Relaxed surfaces of Hf3Al3N (Fd-3m)

Miller indices refer to the conventional cell with roughly a = 12.2 Å. A slab's termination, or an adsorbate's site, needn't be the most stable one. Unless it was free, the lattice is the bulk crystal's, which may come from another functional.

A (111) slab (24 Al, 24 Hf and 8 N atoms), relaxed in r2SCAN with the first 18 atoms held:
56
Lattice="8.57 0 0 -4.285 7.4219 0 0 0 28.9948" pbc="T T F"
Al -0.677 2.083 13.024
Al 4.962 2.083 13.024
Al 2.143 6.967 13.024
Hf 2.143 1.886 13.164
Hf 0.562 4.623 13.164
Hf 3.723 4.623 13.164
Al -2.143 6.185 13.577
Al 0 0 14.497
Al 4.285 0 14.497
Al -2.143 3.711 14.497
N 2.143 3.711 14.497
Al 6.428 1.237 15.417
Hf 0.562 2.799 15.831
Hf 3.723 2.799 15.831
Hf 2.143 5.535 15.831
Al 2.143 0.455 15.97
Al -0.677 5.339 15.97
Al 4.962 5.339 15.97
N -2.143 6.185 7.893
Al 2.143 3.711 8.408
Hf 2.143 0.524 8.905
Al 5.068 0.452 8.934
Al 7.787 0.452 8.934
Al 6.428 2.807 8.934
Hf -0.618 5.304 8.905
Hf 4.903 5.304 8.905
Hf 0.577 2.807 10.529
Hf 3.708 2.807 10.529
Hf 2.143 5.518 10.529
N 2.143 1.23 11.007
Al 6.428 1.237 11.015
N -0.006 4.951 11.007
N 4.291 4.951 11.007
Hf -2.143 4.348 11.396
Hf -3.734 7.103 11.396
Hf -0.551 7.103 11.396
Hf 4.853 0.328 17.567
Hf 8.002 0.328 17.567
Hf 6.428 3.056 17.567
N -0.004 2.472 18.044
N 4.289 2.472 18.044
Al -2.143 6.185 18.018
N 2.143 6.189 18.044
Hf 2.143 1.892 18.381
Hf 0.567 4.62 18.381
Hf 3.718 4.62 18.381
Al -2.143 4.526 20.137
Al -3.579 7.014 20.137
Al -0.706 7.014 20.137
Hf -0.509 2.18 20.16
Hf 4.794 2.18 20.16
Hf 2.143 6.773 20.16
Al 2.143 3.711 20.583
Al 2.143 1.354 21.385
Al 0.102 4.889 21.385
Al 4.183 4.889 21.385

A (210) slab (48 Al, 48 Hf and 16 N atoms), relaxed in r2SCAN with the first 38 atoms held:
112
Lattice="12.1199 0 0 -6.0599 13.5504 0 0 0 25.8403" pbc="T T F"
Hf 7.575 7.097 10.921
Al -2.551 11.553 11.102
Hf 1.515 2.676 11.209
Al 0.479 5.634 11.53
Al 6.539 1.141 11.6
Hf 2.31 10.163 11.565
Hf 6.78 10.163 11.565
Hf 7.575 4.099 11.921
Al -2.551 8.773 12.029
N 3.03 1.355 12.243
Al 9.09 1.355 12.243
Al 0 8.13 12.243
N 6.06 8.13 12.243
Hf -4.545 13.229 12.209
Hf 4.545 3.032 12.277
Al 2.551 7.488 12.457
Hf 4.545 12.161 12.564
Al -0.479 1.569 12.885
Hf -2.31 6.098 12.92
Hf 5.34 6.098 12.92
Al -0.479 10.626 12.955
Hf 4.545 0.034 13.276
Al 2.551 4.707 13.384
Al 0 4.065 13.598
N 6.06 4.065 13.598
Hf 4.545 9.163 13.564
Al -3.03 10.84 13.598
N 3.03 10.84 13.598
Hf 1.515 12.517 13.632
Al 9.569 3.423 13.812
Hf 7.575 8.096 13.92
Al 6.539 11.054 14.24
Hf 2.31 2.033 14.275
Hf 6.78 2.033 14.275
Al 0.479 6.561 14.31
Hf 1.515 9.519 14.631
Al 9.569 0.642 14.739
Hf 7.575 5.098 14.919
Al 5.573 13.356 7.465
Hf 3.71 8.846 7.72
Hf 10.785 2.538 7.945
Al 8.417 7.436 7.922
Al 3.152 13.383 8.134
Al 5.968 6.84 8.211
Hf 1.557 1.47 8.333
Al 3.509 6.067 8.299
N -3.051 13.4 8.342
Hf -1.632 11.91 8.373
N 0.103 6.581 8.586
Hf 1.581 10.928 8.645
Al 6.456 9.353 8.706
Al 6.608 0.164 8.769
Hf 0.768 4.701 8.837
Hf 8.33 4.781 8.946
Al 3.504 3.456 9.191
Hf -4.591 12.198 9.286
N 0.034 2.648 9.54
Hf 1.485 7.762 9.468
Al -3.18 9.526 9.458
N 3.056 9.491 9.539
Al 8.616 2.024 9.639
Al 6.035 2.743 9.598
Hf 4.532 11.181 9.593
Hf -1.53 6.777 9.739
Al -0.536 9.713 10.047
Hf 3.848 0.7 10.199
Al 5.572 5.219 10.201
Hf 11.372 0.648 10.253
Hf 4.551 8.164 10.612
Al 2.536 12.852 10.663
Hf -1.505 3.756 10.861
Al 3.048 5.42 10.872
N 9.071 5.398 10.861
Al -0.005 12.189 10.881
N 6.042 12.183 10.903
Al -6.059 13.545 14.945
N 6.026 0.042 14.97
N -3.048 6.816 14.964
Al 3.047 6.783 14.957
Hf -1.475 8.459 14.973
Al -3.509 12.9 15.186
Hf 4.543 4.032 15.345
Al 5.575 6.976 15.638
Hf -0.74 11.573 15.584
Al -0.494 2.49 15.672
Hf 3.853 11.488 15.652
Hf -1.54 5.457 15.99
Hf 1.571 4.379 16.239
Al 6.039 9.447 16.238
Al -3.484 10.186 16.222
Hf 4.5 1.081 16.267
N 0.067 9.51 16.326
N 3.002 2.673 16.359
Al 9.082 2.677 16.431
Hf 7.537 0.03 16.581
Al 3.496 8.738 16.652
Hf 8.338 7.408 16.884
Hf 0.736 7.323 17.045
Al 6.595 2.902 17.051
Al 6.633 12.007 17.053
Hf 1.48 1.369 17.21
Hf 10.553 0.3 17.482
N 0.074 5.331 17.487
Al 3.587 6.149 17.453
Hf 1.574 10.736 17.507
N 3.003 12.37 17.49
Al 6.153 5.411 17.623
Al -2.907 12.407 17.71
Hf -1.286 9.619 17.884
Al 8.632 4.76 17.978
Hf -0.702 3.593 18.19
Al -0.486 12.399 18.382

A (511) slab (60 Al, 60 Hf and 20 N atoms), relaxed in r2SCAN with the first 46 atoms held:
140
Lattice="8.57 0 0 -4.285 22.2656 0 0 0 26.3556" pbc="T T F"
Hf 0.562 6.056 11.137
Hf 3.723 6.056 11.137
Hf 2.143 8.875 11.108
Al -0.677 13.325 11.121
Al 4.962 13.325 11.121
Al -2.143 20.725 11.061
Hf 6.428 4.319 11.473
Hf 0.562 19.25 11.72
Hf 3.723 19.25 11.72
Al 2.143 1.28 11.858
N 0 4.123 12.165
N 4.285 4.123 12.165
Al -2.143 15.256 12.165
N 2.143 15.256 12.165
Al 6.428 6.967 12.472
Hf 0.562 11.262 12.61
Hf 3.723 11.262 12.61
Hf 2.143 3.927 12.857
Hf 4.847 2.19 13.193
Hf 8.008 2.19 13.193
Al -0.677 17.187 13.209
Al 4.962 17.187 13.209
Hf 2.143 21.637 13.222
Al 0 8.247 13.331
Al 4.285 8.247 13.331
Al 6.428 9.787 13.269
Al -2.143 19.379 13.331
N 2.143 19.379 13.331
Al 2.143 6.706 13.393
Hf 2.143 17.122 13.44
Hf 0.562 14.303 13.47
Hf 3.723 14.303 13.47
Al -3.608 21.571 13.454
Al -0.677 21.571 13.454
Hf -2.143 12.566 13.805
Hf -0.562 5.231 14.053
Hf 4.847 5.231 14.053
Al 2.143 9.526 14.191
Al 2.143 1.237 14.497
N 6.428 1.237 14.497
N 0 12.37 14.497
N 4.285 12.37 14.497
Al -2.143 15.213 14.804
Hf 0.562 19.508 14.942
Hf 3.723 19.508 14.942
Hf 2.143 12.174 15.19
Al 2.143 20.675 7.539
Al 2.143 12.944 7.754
N -0.172 9.659 7.887
N 4.457 9.659 7.887
N -2.143 21.138 7.956
Hf -0.518 17.14 8.094
Hf 4.803 17.14 8.094
Al 2.143 15.718 8.345
Hf 6.428 9.758 8.399
Al 5.08 0.648 8.504
Al 7.775 0.648 8.504
Al -0.709 5.183 8.61
Al 4.994 5.183 8.61
Hf 0.593 7.919 8.563
Hf 3.692 7.919 8.563
Hf 2.143 5.008 8.671
Al 0.112 14.121 8.747
Al 4.173 14.121 8.747
Hf -3.733 20.185 8.732
Hf -0.552 20.185 8.732
Al 6.428 2.996 8.757
Al -2.143 12.581 8.796
Hf 2.143 0.7 8.927
N 2.143 2.896 8.856
Hf 2.143 18.346 9.199
Hf 0.578 11.024 9.258
Hf 3.707 11.024 9.258
Al -2.143 15.319 9.447
Al 6.428 7.016 9.734
N 2.143 6.913 9.834
N -0.001 18.15 9.837
N 4.286 18.15 9.837
Al 2.143 21.022 10.139
Hf 0.498 3.005 10.249
Hf 3.787 3.005 10.249
Hf -2.143 17.994 10.575
Al 6.428 1.53 10.933
Al -0.688 8.924 10.918
Al 4.973 8.924 10.918
Hf 2.143 13.386 10.917
Hf 0.566 16.194 10.878
Hf 3.719 16.194 10.878
Al 4.293 0.021 10.998
Al 8.562 0.021 10.998
N 2.143 11.139 10.972
Al -2.143 11.153 11.045
Al 0.682 3.171 15.549
Al 3.603 3.171 15.549
Hf 6.428 7.601 15.522
Hf -0.566 10.447 15.522
Hf 4.851 10.447 15.522
Al 2.143 5.36 15.647
Al -2.143 18.014 15.623
Hf 6.428 3.125 15.749
N 6.428 5.352 15.691
Al 2.143 14.969 15.738
Al 0.037 16.507 15.676
Al 4.248 16.507 15.676
Hf 4.849 0.315 15.782
Hf 8.006 0.315 15.782
Al 0.678 7.56 15.805
Al 3.607 7.56 15.805
Hf -2.143 20.815 16.044
Hf -0.488 13.528 16.39
Hf 4.773 13.528 16.39
N 6.428 9.55 16.842
Al 2.143 17.782 16.766
N -0.02 20.643 16.802
N 4.305 20.643 16.802
Al 2.143 9.485 16.941
Al 2.143 1.21 17.217
Hf -0.493 5.455 17.261
Hf 4.778 5.455 17.261
Hf 2.143 20.497 17.404
Hf -2.143 15.789 17.728
N -2.143 13.659 17.771
Hf -0.577 18.665 17.793
Hf 4.862 18.665 17.793
Al -0.103 2.402 17.933
Al 4.388 2.402 17.933
Al 2.143 4.014 17.941
Al 2.143 13.539 17.92
Hf -0.577 8.608 18.025
Hf 4.862 8.608 18.025
Al 0.693 11.344 18.024
Al 3.592 11.344 18.024
Hf -2.143 11.52 17.964
Hf 2.143 6.86 18.197
Al 0.739 15.875 18.171
Al 3.546 15.875 18.171
Al 6.428 0.826 18.334
Hf -3.721 21.617 18.583
Hf -0.564 21.617 18.583
Al 6.428 3.657 18.864

A (331) slab (48 Al, 48 Hf and 16 N atoms), relaxed in r2SCAN with the first 43 atoms held:
112
Lattice="8.57 0 0 4.285 18.678 0 0 0 25.8265" pbc="T T F"
Hf 6.428 4.633 11.01
Hf 3.723 11.668 10.976
Hf 9.132 11.668 10.976
Al 3.608 4.398 11.066
Al 9.247 4.398 11.066
Hf 2.143 1.683 11.706
Al 10.713 13.893 11.725
Al 6.428 7.684 11.797
N 4.285 0.983 11.871
N 8.57 0.983 11.871
Al 6.428 10.322 11.871
N 10.713 10.322 11.871
Al 6.428 12.961 11.944
Hf 6.428 0.283 12.036
Al 2.143 6.752 12.017
Hf 6.428 16.011 12.731
Al 9.247 16.246 12.676
Al 12.178 16.246 12.676
Hf 3.723 8.976 12.766
Hf 9.132 8.976 12.766
Hf 4.847 2.82 13.061
Hf 8.008 2.82 13.061
Al 2.143 4.424 13.261
N 6.428 4.424 13.261
Al 4.285 13.763 13.261
Al 8.57 13.763 13.261
Hf 4.847 6.027 13.461
Hf 8.008 6.027 13.461
Al 4.962 11.28 13.846
Al 7.893 11.28 13.846
Hf 10.713 11.514 13.791
Hf 4.847 18.549 13.756
Hf 8.008 18.549 13.756
Al 2.143 2.096 14.505
Hf 6.428 8.565 14.486
Al 10.713 14.565 14.577
Al 6.428 1.164 14.725
N 4.285 7.864 14.651
N 8.57 7.864 14.651
N 6.428 17.203 14.651
Al 10.713 17.203 14.651
Hf 2.143 7.164 14.816
Al 6.428 13.633 14.797
Al 6.428 9.715 7.492
N 10.712 9.398 7.616
Hf 3.792 7.954 7.657
Hf 9.064 7.955 7.657
Al 4.39 18.593 7.815
Al 8.464 18.592 7.814
Hf 3.657 10.997 7.995
Hf 9.198 10.997 7.995
Al 9.332 16.167 8.141
Al 12.092 16.167 8.14
Hf 4.788 4.767 8.418
Hf 8.067 4.767 8.418
Hf 6.427 16.553 8.378
Al 6.428 7.05 8.614
Al 2.143 6.04 8.835
Hf 10.712 13.512 8.909
Al 2.142 0.747 9.028
Al 2.143 3.329 9.029
N 6.427 3.459 8.995
N 4.263 12.761 9.087
N 8.591 12.762 9.087
Al 10.712 18.494 9.119
Hf 6.427 12.098 9.292
Al 5 9.378 9.841
Al 7.855 9.378 9.841
Hf 4.862 2.101 9.932
Hf 7.993 2.101 9.932
Hf 2.143 9.112 9.969
Hf 4.832 14.576 10.211
Hf 8.023 14.575 10.211
Al 4.287 6.886 10.406
Al 8.568 6.886 10.406
Al 10.712 16.222 10.444
N 6.427 16.241 10.461
Hf 4.844 17.819 10.738
Hf 8.011 17.819 10.739
Hf 6.427 4.131 15.48
Al 3.578 4.453 15.48
Al 9.277 4.453 15.48
Hf 4.825 15.879 15.584
Hf 8.03 15.879 15.584
Hf 3.737 9.667 15.845
Hf 9.118 9.667 15.846
Al 4.31 1.949 15.983
Al 8.545 1.949 15.983
N 10.712 11.275 16.032
Al 6.428 11.333 16.051
Hf 3.753 12.909 16.27
Hf 9.102 12.909 16.269
Hf 6.428 18.51 16.394
Hf 4.884 6.706 16.528
Hf 7.971 6.706 16.528
Al 9.345 18.129 16.795
Al 12.081 18.129 16.795
Hf 10.713 15.363 17.221
Al 2.142 2.834 17.287
Al 6.427 9.084 17.344
N 4.29 14.687 17.259
N 8.565 14.688 17.259
N 6.428 5.314 17.523
Al 2.142 5.556 17.545
Hf 6.428 14.074 17.528
Al 2.143 8.144 17.555
Al 6.427 1.73 17.7
Hf 4.803 4.029 18.03
Hf 8.053 4.029 18.031
Hf 10.713 11.056 18.082
Al 5.083 11.314 18.289
Al 7.772 11.314 18.289
